Relaxed structures from a DFT study of Hf(OEt)4 adsorbed on bare Co(0001)

They can include metastable forms and reference structures, such as a clean host or a free molecule. Learned potentials proposed many of the starting structures, and made any amorphous part.

A slab (C8Co112H20HfO4, net moment 200.3 μB), relaxed in r2SCAN+rVV10 with the first 56 atoms held:
145
Lattice="13.0347 0 0 -6.5174 11.2884 0 0 0 30" pbc="T T F"
Co 3.724 0.537 5
Co 10.242 0.537 5
Co -0.466 1.344 5
Co 6.052 1.344 5
Co 1.862 2.15 5
Co 8.38 2.15 5
Co 4.19 2.957 5
Co 10.707 2.957 5
Co 0 3.763 5
Co 6.517 3.763 5
Co 2.328 4.569 5
Co 8.845 4.569 5
Co -1.862 5.375 5
Co 4.655 5.375 5
Co 0.466 6.182 5
Co 6.983 6.182 5
Co -3.724 6.988 5
Co 2.793 6.988 5
Co -1.397 7.794 5
Co 5.121 7.794 5
Co 0.931 8.601 5
Co 7.448 8.601 5
Co -3.259 9.407 5
Co 3.259 9.407 5
Co -0.931 10.213 5
Co 5.586 10.213 5
Co -5.121 11.02 5
Co 1.397 11.02 5
Co 5.121 0.269 7.001
Co 11.638 0.269 7.001
Co 0.931 1.075 7.001
Co 7.448 1.075 7.001
Co 3.259 1.881 7.001
Co 9.776 1.881 7.001
Co -0.931 2.688 7.001
Co 5.586 2.688 7.001
Co 1.397 3.494 7.001
Co 7.914 3.494 7.001
Co 3.724 4.3 7.001
Co 10.242 4.3 7.001
Co -0.466 5.107 7.001
Co 6.052 5.107 7.001
Co 1.862 5.913 7.001
Co 8.38 5.913 7.001
Co -2.328 6.719 7.001
Co 4.19 6.719 7.001
Co 0 7.526 7.001
Co 6.517 7.526 7.001
Co -4.19 8.332 7.001
Co 2.328 8.332 7.001
Co -1.862 9.138 7.001
Co 4.655 9.138 7.001
Co 0.466 9.945 7.001
Co 6.983 9.945 7.001
Co -3.724 10.751 7.001
Co 2.793 10.751 7.001
Co -0.458 1.349 9.049
Co 2.799 6.992 9.048
Co 5.561 10.214 9.04
Co -5.082 11.04 9.04
Co 3.726 0.53 9.085
Co 10.244 0.554 9.057
Co 6.062 1.348 9.061
Co 1.87 2.163 9.058
Co 8.385 2.16 9.068
Co 4.2 2.955 9.053
Co 10.712 2.966 9.064
Co 0.006 3.768 9.062
Co 6.526 3.765 9.064
Co 2.333 4.571 9.058
Co 8.848 4.582 9.057
Co -1.857 5.378 9.06
Co 4.665 5.379 9.052
Co 0.469 6.185 9.056
Co 6.976 6.194 9.076
Co -3.712 7.007 9.075
Co -1.391 7.798 9.052
Co 5.13 7.817 9.123
Co 0.944 8.606 9.055
Co 7.467 8.576 9.07
Co -3.261 9.423 9.12
Co 3.282 9.41 9.086
Co -0.918 10.22 9.051
Co 1.41 11.027 9.054
Co 6.975 9.989 10.863
Co 5.133 0.278 10.98
Co 11.654 0.27 10.977
Co 0.93 1.07 10.977
Co 7.461 1.081 10.989
Co 3.264 1.872 10.982
Co 9.782 1.881 10.99
Co -0.929 2.693 10.98
Co 5.585 2.681 10.991
Co 1.402 3.488 10.989
Co 7.92 3.502 10.992
Co 3.725 4.285 10.974
Co 10.239 4.302 10.988
Co -0.461 5.101 10.989
Co 6.058 5.094 10.98
Co 1.853 5.905 10.974
Co 8.379 5.928 10.98
Co -2.316 6.708 10.978
Co 4.151 6.676 10.965
Co 0.013 7.517 10.977
Co 2.329 8.338 10.976
Co -1.792 9.134 10.966
Co 0.496 9.957 10.978
Co 2.809 10.749 10.981
Co 6.523 7.529 11.108
Co -4.183 8.334 11.105
Co 4.686 9.161 11.167
Co -3.746 10.755 11.16
O 5.471 8.243 12.867
O -3.782 9.548 12.86
H 4.01 6.806 13.208
H -1.765 9.206 13.228
Hf 7.242 9.261 13.441
H 4.244 0.31 13.751
H 11.064 0.738 13.797
H 0.436 1.422 13.839
C 4.635 7.504 13.791
C -2.672 9.485 13.792
H 7.377 5.94 13.941
H -3.212 6.37 13.879
H 3.134 9.035 13.915
H 5.287 6.907 14.433
H -2.883 8.681 14.5
C -2.485 10.812 14.482
O 6.802 10.777 14.515
C 3.771 8.45 14.585
C -0.008 0.861 14.674
C 11.533 1.096 14.72
O 7.686 7.845 14.669
H 11.32 2.164 14.811
C 9.334 6.069 14.811
C 7.868 6.446 14.787
H 9.438 4.986 14.903
H -3.383 11.089 15.039
H 4.387 9.139 15.169
H -1.646 10.753 15.178
H 3.133 7.888 15.269
H 11.081 0.573 15.565
H 0.468 1.208 15.599
H 7.375 6.113 15.708
H -3.188 6.542 15.651

A slab (C8Co112H20HfO4, net moment 200 μB), relaxed in r2SCAN+rVV10 with the first 56 atoms held:
145
Lattice="13.0347 0 0 -6.5174 11.2884 0 0 0 30" pbc="T T F"
Co 3.724 0.537 5
Co 10.242 0.537 5
Co -0.466 1.344 5
Co 6.052 1.344 5
Co 1.862 2.15 5
Co 8.38 2.15 5
Co 4.19 2.957 5
Co 10.707 2.957 5
Co 0 3.763 5
Co 6.517 3.763 5
Co 2.328 4.569 5
Co 8.845 4.569 5
Co -1.862 5.375 5
Co 4.655 5.375 5
Co 0.466 6.182 5
Co 6.983 6.182 5
Co -3.724 6.988 5
Co 2.793 6.988 5
Co -1.397 7.794 5
Co 5.121 7.794 5
Co 0.931 8.601 5
Co 7.448 8.601 5
Co -3.259 9.407 5
Co 3.259 9.407 5
Co -0.931 10.213 5
Co 5.586 10.213 5
Co -5.121 11.02 5
Co 1.397 11.02 5
Co 5.121 0.269 7.001
Co 11.638 0.269 7.001
Co 0.931 1.075 7.001
Co 7.448 1.075 7.001
Co 3.259 1.881 7.001
Co 9.776 1.881 7.001
Co -0.931 2.688 7.001
Co 5.586 2.688 7.001
Co 1.397 3.494 7.001
Co 7.914 3.494 7.001
Co 3.724 4.3 7.001
Co 10.242 4.3 7.001
Co -0.466 5.107 7.001
Co 6.052 5.107 7.001
Co 1.862 5.913 7.001
Co 8.38 5.913 7.001
Co -2.328 6.719 7.001
Co 4.19 6.719 7.001
Co 0 7.526 7.001
Co 6.517 7.526 7.001
Co -4.19 8.332 7.001
Co 2.328 8.332 7.001
Co -1.862 9.138 7.001
Co 4.655 9.138 7.001
Co 0.466 9.945 7.001
Co 6.983 9.945 7.001
Co -3.724 10.751 7.001
Co 2.793 10.751 7.001
Co 10.248 0.542 9.05
Co -0.458 1.352 9.049
Co 8.387 2.157 9.049
Co 4.663 5.384 9.049
Co 7.023 6.15 9.023
Co 5.083 7.826 9.026
Co 3.733 0.544 9.053
Co 6.06 1.348 9.065
Co 1.871 2.161 9.061
Co 4.194 2.962 9.062
Co 10.711 2.967 9.056
Co 0.009 3.772 9.06
Co 6.518 3.752 9.055
Co 2.334 4.577 9.063
Co 8.847 4.591 9.101
Co -1.856 5.382 9.052
Co 0.472 6.189 9.062
Co -3.749 6.995 9.126
Co 2.788 6.988 9.059
Co -1.393 7.799 9.055
Co 0.943 8.611 9.057
Co 7.484 8.632 9.059
Co -3.249 9.404 9.077
Co 3.278 9.416 9.091
Co -0.916 10.224 9.06
Co 5.593 10.203 9.127
Co -5.126 11.028 9.067
Co 1.41 11.025 9.062
Co 6.489 7.471 10.812
Co 5.128 0.276 10.989
Co 11.613 0.331 10.969
Co 0.933 1.096 10.976
Co 7.449 1.074 10.987
Co 3.26 1.889 10.988
Co 9.77 1.894 10.976
Co -0.924 2.706 10.979
Co 5.584 2.691 10.989
Co 1.4 3.509 10.991
Co 7.904 3.471 10.972
Co 3.724 4.302 10.984
Co 10.255 4.304 10.983
Co -0.453 5.115 10.984
Co 6.03 5.107 10.97
Co 1.87 5.923 10.991
Co -2.31 6.718 10.973
Co 4.198 6.723 10.982
Co 0.018 7.533 10.98
Co 2.348 8.344 10.989
Co -1.824 9.152 10.969
Co 0.491 9.948 10.992
Co 2.803 10.746 10.992
Co -3.725 10.785 10.963
Co -4.158 8.382 11.097
Co 6.971 9.952 11.081
Co 8.371 5.887 11.204
Co 4.702 9.103 11.191
O 5.971 9.537 12.849
O 8.067 5.892 13.237
Hf 7.037 7.659 13.248
O -4.221 8.602 13.221
H 11.628 0.079 13.296
H 7.727 3.875 13.48
H 10.2 4.304 13.602
H -2.278 9.109 13.627
H -2.631 7.372 13.678
C 5.571 10.517 13.826
C -3.019 8.365 13.948
H 1.015 0.09 13.998
C 8.134 4.725 14.051
H 3.749 6.032 14.169
H 3.43 7.767 14.23
H 4.793 10.063 14.45
C 9.555 4.441 14.478
C -6.289 10.985 14.648
C 3.638 6.885 14.843
O 6.012 7.322 14.84
H 7.483 4.88 14.919
H 9.596 3.525 15.07
H 9.957 5.263 15.073
H 7.159 10.165 15.241
H -0.086 0.487 15.333
C -3.259 8.457 15.439
H 2.777 6.704 15.49
C 4.897 7.084 15.663
H -3.6 9.456 15.716
H -4.013 7.731 15.758
H -2.335 8.246 15.981
H 5.096 6.197 16.276
H 4.779 7.933 16.349

The free adsorbate (C8H20HfO4), relaxed in r2SCAN+rVV10:
33
C8H20HfO4
Hf 0.038 -0.452 0.062
C 2.467 -2.989 1.644
C 1.035 -2.81 2.109
O 0.374 -1.831 1.361
H 2.972 -3.759 2.231
H 2.493 -3.282 0.593
H 3.021 -2.055 1.751
H 0.489 -3.758 2.019
H 1.015 -2.525 3.168
C -1.943 2.907 0.874
C -0.653 2.431 1.512
O -0.231 1.217 0.963
H -2.735 2.17 1.021
H -1.806 3.051 -0.2
H -2.265 3.854 1.312
H -0.789 2.308 2.593
H 0.137 3.18 1.368
C 2.877 1.72 -1.347
C 2.663 0.274 -1.752
O 1.565 -0.284 -1.09
H 1.995 2.317 -1.588
H 3.054 1.792 -0.273
H 3.736 2.145 -1.871
H 3.556 -0.319 -1.52
H 2.5 0.204 -2.835
C -3.773 -0.195 -1.369
C -2.676 -1.191 -1.69
O -1.506 -0.9 -0.984
H -4.01 -0.22 -0.304
H -3.456 0.817 -1.626
H -4.68 -0.428 -1.93
H -3.005 -2.207 -1.438
H -2.458 -1.178 -2.765

A slab (C8Co112H20HfO4, net moment 186.3 μB), relaxed in rev-vdW-DF2 with the first 56 atoms held:
145
Lattice="13.0856 0 0 -6.5428 11.3324 0 0 0 30.117" pbc="T T F"
Co 3.738 0.539 5.019
Co 10.282 0.539 5.019
Co -0.468 1.349 5.019
Co 6.076 1.349 5.019
Co 1.869 2.158 5.019
Co 8.413 2.158 5.019
Co 4.206 2.969 5.019
Co 10.749 2.969 5.019
Co 0 3.778 5.019
Co 6.542 3.778 5.019
Co 2.337 4.587 5.019
Co 8.879 4.587 5.019
Co -1.869 5.396 5.019
Co 4.673 5.396 5.019
Co 0.468 6.206 5.019
Co 7.01 6.206 5.019
Co -3.739 7.015 5.019
Co 2.804 7.015 5.019
Co -1.402 7.824 5.019
Co 5.141 7.824 5.019
Co 0.935 8.634 5.019
Co 7.477 8.634 5.019
Co -3.272 9.444 5.019
Co 3.272 9.444 5.019
Co -0.935 10.253 5.019
Co 5.608 10.253 5.019
Co -5.141 11.063 5.019
Co 1.402 11.063 5.019
Co 5.141 0.27 7.028
Co 11.683 0.27 7.028
Co 0.935 1.079 7.028
Co 7.477 1.079 7.028
Co 3.272 1.888 7.028
Co 9.814 1.888 7.028
Co -0.935 2.698 7.028
Co 5.608 2.698 7.028
Co 1.402 3.508 7.028
Co 7.945 3.508 7.028
Co 3.738 4.317 7.028
Co 10.282 4.317 7.028
Co -0.468 5.127 7.028
Co 6.076 5.127 7.028
Co 1.869 5.936 7.028
Co 8.413 5.936 7.028
Co -2.337 6.745 7.028
Co 4.206 6.745 7.028
Co 0 7.555 7.028
Co 6.542 7.555 7.028
Co -4.206 8.364 7.028
Co 2.337 8.364 7.028
Co -1.869 9.174 7.028
Co 4.673 9.174 7.028
Co 0.468 9.984 7.028
Co 7.01 9.984 7.028
Co -3.739 10.793 7.028
Co 2.804 10.793 7.028
Co 5.582 10.25 9.047
Co -5.106 11.08 9.048
Co 3.739 0.529 9.094
Co 10.283 0.55 9.073
Co -0.461 1.349 9.067
Co 6.084 1.353 9.072
Co 1.877 2.166 9.074
Co 8.418 2.164 9.079
Co 4.215 2.962 9.07
Co 10.754 2.972 9.077
Co 0.005 3.778 9.075
Co 6.552 3.779 9.076
Co 2.342 4.584 9.072
Co 8.883 4.593 9.073
Co -1.866 5.395 9.074
Co 4.682 5.391 9.065
Co 0.47 6.203 9.071
Co 7.009 6.215 9.09
Co -3.733 7.027 9.089
Co 2.803 7.016 9.061
Co -1.396 7.82 9.065
Co 5.145 7.839 9.1
Co 0.941 8.637 9.067
Co 7.493 8.61 9.085
Co 3.289 9.443 9.094
Co -3.273 9.453 9.101
Co -0.924 10.26 9.063
Co 1.413 11.065 9.069
Co 6.997 10.031 10.888
Co 5.163 0.278 11.004
Co 11.693 0.275 11.012
Co 0.933 1.08 11.014
Co 7.489 1.085 11.02
Co 3.275 1.884 11.016
Co 9.82 1.893 11.022
Co -0.931 2.7 11.017
Co 5.613 2.697 11.022
Co 1.405 3.504 11.023
Co 7.951 3.515 11.024
Co 3.74 4.3 11.013
Co 10.282 4.322 11.021
Co -0.465 5.122 11.022
Co 6.078 5.114 11.016
Co 1.861 5.923 11.011
Co 8.413 5.95 11.02
Co -2.321 6.738 11.012
Co 4.176 6.705 10.978
Co 0.015 7.546 11.012
Co 2.33 8.36 11.003
Co -1.808 9.167 10.978
Co 0.495 9.992 11.009
Co 2.815 10.797 11.016
Co 6.525 7.555 11.093
Co -4.183 8.378 11.102
Co 4.695 9.181 11.145
Co -3.751 10.788 11.137
O 5.421 8.386 12.925
O -3.843 9.663 12.903
H 4.017 6.882 13.263
H -1.814 9.33 13.255
Hf 7.227 9.351 13.471
H 4.21 0.399 13.794
C 4.564 7.656 13.845
H 2.954 9.098 13.792
C -2.724 9.605 13.832
H 11.062 0.866 13.89
H -3.288 6.376 13.948
H 0.403 1.514 13.963
H 7.329 5.988 14.025
C 3.594 8.589 14.533
H -2.927 8.791 14.545
C -2.535 10.934 14.528
O 6.779 10.874 14.545
H 5.211 7.135 14.568
O 7.673 7.918 14.695
C -0.048 0.911 14.776
C 11.541 1.159 14.839
C 9.3 6.117 14.897
C 7.835 6.517 14.86
H 11.34 2.229 15.003
H 9.389 5.028 15.034
H 4.13 9.353 15.116
H -3.433 11.208 15.103
H 2.946 8.017 15.215
H -1.68 10.875 15.219
H 11.081 0.584 15.656
H 0.436 1.21 15.723
H -3.261 6.618 15.724
H 7.334 6.219 15.799

A slab (C8Co112H20HfO4, net moment 188.5 μB), relaxed in vdW-DF2 with the first 56 atoms held:
145
Lattice="13.4975 0 0 -6.7487 11.6892 0 0 0 31.065" pbc="T T F"
Co 3.856 0.556 5.177
Co 10.606 0.556 5.177
Co -0.483 1.392 5.177
Co 6.267 1.392 5.177
Co 1.928 2.226 5.177
Co 8.678 2.226 5.177
Co 4.339 3.062 5.177
Co 11.087 3.062 5.177
Co 0 3.897 5.177
Co 6.748 3.897 5.177
Co 2.411 4.731 5.177
Co 9.159 4.731 5.177
Co -1.928 5.566 5.177
Co 4.82 5.566 5.177
Co 0.482 6.402 5.177
Co 7.231 6.402 5.177
Co -3.856 7.236 5.177
Co 2.892 7.236 5.177
Co -1.447 8.071 5.177
Co 5.303 8.071 5.177
Co 0.964 8.906 5.177
Co 7.712 8.906 5.177
Co -3.375 9.741 5.177
Co 3.375 9.741 5.177
Co -0.964 10.576 5.177
Co 5.784 10.576 5.177
Co -5.303 11.411 5.177
Co 1.447 11.411 5.177
Co 5.303 0.279 7.249
Co 12.051 0.279 7.249
Co 0.964 1.113 7.249
Co 7.712 1.113 7.249
Co 3.375 1.948 7.249
Co 10.123 1.948 7.249
Co -0.964 2.783 7.249
Co 5.784 2.783 7.249
Co 1.447 3.618 7.249
Co 8.195 3.618 7.249
Co 3.856 4.453 7.249
Co 10.606 4.453 7.249
Co -0.483 5.288 7.249
Co 6.267 5.288 7.249
Co 1.928 6.123 7.249
Co 8.677 6.123 7.249
Co -2.411 6.957 7.249
Co 4.339 6.957 7.249
Co 0 7.793 7.249
Co 6.748 7.793 7.249
Co -4.339 8.628 7.249
Co 2.411 8.628 7.249
Co -1.928 9.462 7.249
Co 4.82 9.462 7.249
Co 0.483 10.298 7.249
Co 7.231 10.298 7.249
Co -3.856 11.133 7.249
Co 2.892 11.133 7.249
Co -0.473 1.393 9.347
Co 7.727 8.892 9.314
Co 3.851 0.539 9.395
Co 10.606 0.566 9.356
Co 6.274 1.393 9.358
Co 1.939 2.24 9.355
Co 8.683 2.229 9.366
Co 4.349 3.06 9.359
Co 11.095 3.065 9.363
Co 0.009 3.901 9.363
Co 6.758 3.897 9.37
Co 2.419 4.734 9.364
Co 9.167 4.732 9.363
Co -1.919 5.567 9.368
Co 4.832 5.567 9.357
Co 0.49 6.403 9.364
Co 7.234 6.397 9.362
Co -3.841 7.236 9.359
Co 2.9 7.238 9.355
Co -1.439 8.072 9.358
Co 5.302 8.098 9.396
Co 0.974 8.909 9.357
Co 3.405 9.738 9.394
Co -3.373 9.768 9.394
Co -0.955 10.579 9.358
Co 5.758 10.566 9.354
Co -5.26 11.425 9.354
Co 1.457 11.41 9.359
Co 7.24 10.296 11.246
Co 12.074 0.295 11.342
Co 0.948 1.121 11.339
Co 4.342 6.942 11.344
Co 6.78 7.787 11.347
Co -4.345 8.612 11.344
Co 2.413 8.622 11.349
Co -1.909 9.457 11.348
Co 5.32 0.278 11.35
Co 7.72 1.117 11.363
Co 3.383 1.96 11.351
Co 10.132 1.952 11.361
Co -0.959 2.795 11.356
Co 5.791 2.782 11.364
Co 1.452 3.621 11.364
Co 8.202 3.618 11.369
Co 3.864 4.453 11.361
Co 10.613 4.455 11.365
Co -0.474 5.292 11.368
Co 6.273 5.289 11.368
Co 1.934 6.123 11.362
Co 8.688 6.113 11.36
Co -2.402 6.962 11.365
Co 0.009 7.793 11.363
Co 0.496 10.299 11.358
Co 2.896 11.14 11.353
Co 4.857 9.478 11.598
Co -3.883 11.13 11.591
O 5.301 9.44 13.603
O -4.237 10.927 13.608
Hf 7.235 10.312 13.992
H 3.895 1.524 14.245
H 3.947 7.969 14.183
H -2.248 10.761 14.202
H 2.728 10.176 14.252
H 11.324 1.836 14.435
H -3.685 7.294 14.427
C 4.417 8.857 14.617
C -3.198 11.101 14.628
H 0.305 2.203 14.727
O -0.09 0.193 14.991
H 7.403 6.858 15.01
C 3.65 0.867 15.085
C 3.362 9.859 15.086
O 7.751 8.886 15.224
C -0.255 1.555 15.412
C 11.765 1.954 15.429
H 2.708 1.203 15.525
C -3.999 7.186 15.469
H 5.043 8.536 15.456
H -3.446 10.445 15.469
H 3.833 10.743 15.518
C 8.014 7.532 15.623
H 11.665 3.002 15.726
H 4.439 0.967 15.836
H 9.677 6.151 15.774
H 2.722 9.396 15.843
H 11.204 1.337 16.134
H -3.382 7.843 16.088
H 0.182 1.659 16.412
H 7.701 7.418 16.667

The free adsorbate (C8H20HfO4), relaxed in rev-vdW-DF2:
33
C8H20HfO4
Hf -0.328 0.581 0.285
C -1.239 1.756 -3.37
C -1.857 2.301 -2.091
O -1.334 1.666 -0.955
H -1.659 2.265 -4.251
H -0.15 1.908 -3.367
H -1.436 0.678 -3.464
H -1.672 3.389 -2.014
H -2.953 2.159 -2.109
C 1.385 -2.859 -0.919
C 1.752 -1.44 -1.326
O 0.921 -0.495 -0.705
H 0.346 -3.084 -1.198
H 1.485 -2.986 0.169
H 2.045 -3.585 -1.416
H 1.668 -1.325 -2.423
H 2.803 -1.226 -1.056
C 3.013 1.972 1.927
C 1.597 2.421 2.256
O 0.646 1.715 1.505
H 3.138 0.901 2.143
H 3.232 2.137 0.862
H 3.746 2.535 2.524
H 1.485 3.503 2.055
H 1.391 2.268 3.332
C -2.147 -2.887 1.504
C -2.397 -1.446 1.925
O -1.525 -0.564 1.271
H -2.299 -3.004 0.421
H -1.116 -3.186 1.742
H -2.836 -3.567 2.027
H -3.441 -1.161 1.696
H -2.263 -1.343 3.018

The free adsorbate (C8H20HfO4), relaxed in vdW-DF2:
33
C8H20HfO4
Hf -0.345 0.619 0.294
C -1.222 1.757 -3.388
C -1.889 2.333 -2.134
O -1.388 1.722 -0.948
H -1.618 2.239 -4.286
H -0.142 1.918 -3.356
H -1.407 0.683 -3.462
H -1.712 3.413 -2.073
H -2.973 2.176 -2.176
C 1.367 -2.841 -0.859
C 1.742 -1.439 -1.35
O 0.938 -0.436 -0.733
H 0.321 -3.061 -1.087
H 1.506 -2.918 0.222
H 1.994 -3.593 -1.343
H 1.612 -1.369 -2.436
H 2.794 -1.227 -1.127
C 3.039 1.965 1.925
C 1.633 2.454 2.293
O 0.631 1.769 1.547
H 3.138 0.897 2.13
H 3.235 2.131 0.863
H 3.793 2.501 2.506
H 1.543 3.529 2.098
H 1.444 2.293 3.361
C -2.148 -2.935 1.476
C -2.405 -1.496 1.937
O -1.534 -0.582 1.279
H -2.315 -3.026 0.4
H -1.119 -3.228 1.692
H -2.821 -3.625 1.991
H -3.442 -1.21 1.726
H -2.251 -1.412 3.019
